Relaxed point defects in Zr2TiN (Immm)

Each is one defect in a periodic cell, named by the atoms that it adds and removes. Nearby atoms may have rearranged, and its site needn't be the most stable one. Unless it was free, the lattice is the bulk crystal's, which may come from another functional.

O in place of one N atom (N14OTi15Zr30), relaxed in r2SCAN:
60
Lattice="0 0 -9.9653 -8.3156 -6.1255 4.9826 -8.3156 6.1255 -4.9826" pbc="T T T"
Zr -11.641 2.039 -11.49
Zr -8.315 2.044 -11.491
Zr -4.99 2.044 -11.491
N -13.307 2.042 -9.965
N -9.978 2.041 -9.965
N -6.652 2.041 -9.965
N -3.327 2.041 -9.965
Ti -9.977 4.084 -9.965
Ti -6.652 4.063 -9.965
Zr -11.641 2.039 -8.441
Zr -8.315 2.044 -8.44
Zr -4.99 2.044 -8.44
Zr -9.979 -4.086 -6.507
Zr -6.652 -4.095 -6.511
Zr -13.29 0 -6.516
Zr -9.979 0 -6.507
Zr -6.652 0 -6.506
Zr -3.326 0 -6.507
Zr -0.015 0 -6.516
Zr -9.979 4.086 -6.507
Zr -6.652 4.095 -6.511
N -8.314 -4.083 -4.983
Ti -11.644 -2.042 -4.983
Ti -8.314 -2.043 -4.983
Ti -4.991 -2.043 -4.983
O -14.968 0 -4.983
N -11.636 0 -4.983
N -8.317 0 -4.983
N -4.988 0 -4.983
N -1.669 0 -4.983
Ti -11.644 2.042 -4.983
Ti -8.314 2.043 -4.983
Ti -4.991 2.043 -4.983
N -8.314 4.083 -4.983
Zr -9.979 -4.086 -3.458
Zr -6.652 -4.095 -3.454
Zr -9.979 0 -3.458
Zr -6.652 0 -3.459
Zr -3.326 0 -3.458
Zr -9.979 4.086 -3.458
Zr -6.652 4.095 -3.454
Zr -13.29 0 -3.449
Zr -0.015 0 -3.449
Zr -11.641 -2.039 -1.525
Zr -8.315 -2.044 -1.526
Zr -4.99 -2.044 -1.526
Ti -9.977 -4.084 0
Ti -6.652 -4.063 0
N -13.307 -2.042 0
N -9.978 -2.041 0
N -6.652 -2.041 0
N -3.327 -2.041 0
Ti -13.3 0 0
Ti -9.975 0 0
Ti -6.652 0 0
Ti -3.33 0 0
Ti -0.005 0 0
Zr -11.641 -2.039 1.525
Zr -8.315 -2.044 1.526
Zr -4.99 -2.044 1.526

One interstitial H atom (HN8Ti8Zr16), relaxed in r2SCAN with the lattice free:
33
Lattice="-13.3214 0 0 19.9821 4.0756 0 19.9821 0 -9.9878" pbc="T T T"
Zr 14.988 2.017 -8.53
Zr 18.318 1.989 -8.52
Zr 21.648 2.017 -8.53
Zr 24.979 2.045 -8.52
H 24.979 4.055 -7.879
Zr 19.982 4.055 -6.586
Zr 23.316 4.055 -6.57
Zr 26.642 4.055 -6.57
Zr 29.975 4.055 -6.586
Ti 8.327 2.017 -5.065
Ti 11.657 2.013 -5.051
Ti 14.988 2.017 -5.065
Ti 18.318 2.021 -5.051
N 18.318 4.055 -5.065
N 21.637 4.055 -5.051
N 28.321 4.055 -5.051
N 24.979 4.055 -5.039
Zr 16.661 4.055 -3.53
Zr 19.975 4.055 -3.53
Zr 23.309 4.055 -3.533
Zr 26.648 4.055 -3.533
Zr 1.666 2.017 -1.597
Zr 4.997 2.013 -1.597
Zr 8.327 2.017 -1.597
Zr 11.657 2.021 -1.597
N -0.004 2.019 -0.073
N 3.337 2.015 -0.073
N 6.657 2.015 -0.073
N 9.997 2.019 -0.073
Ti 9.977 4.055 -0.067
Ti 13.338 4.055 -0.067
Ti 16.626 4.055 -0.113
Ti 20.01 4.055 -0.113
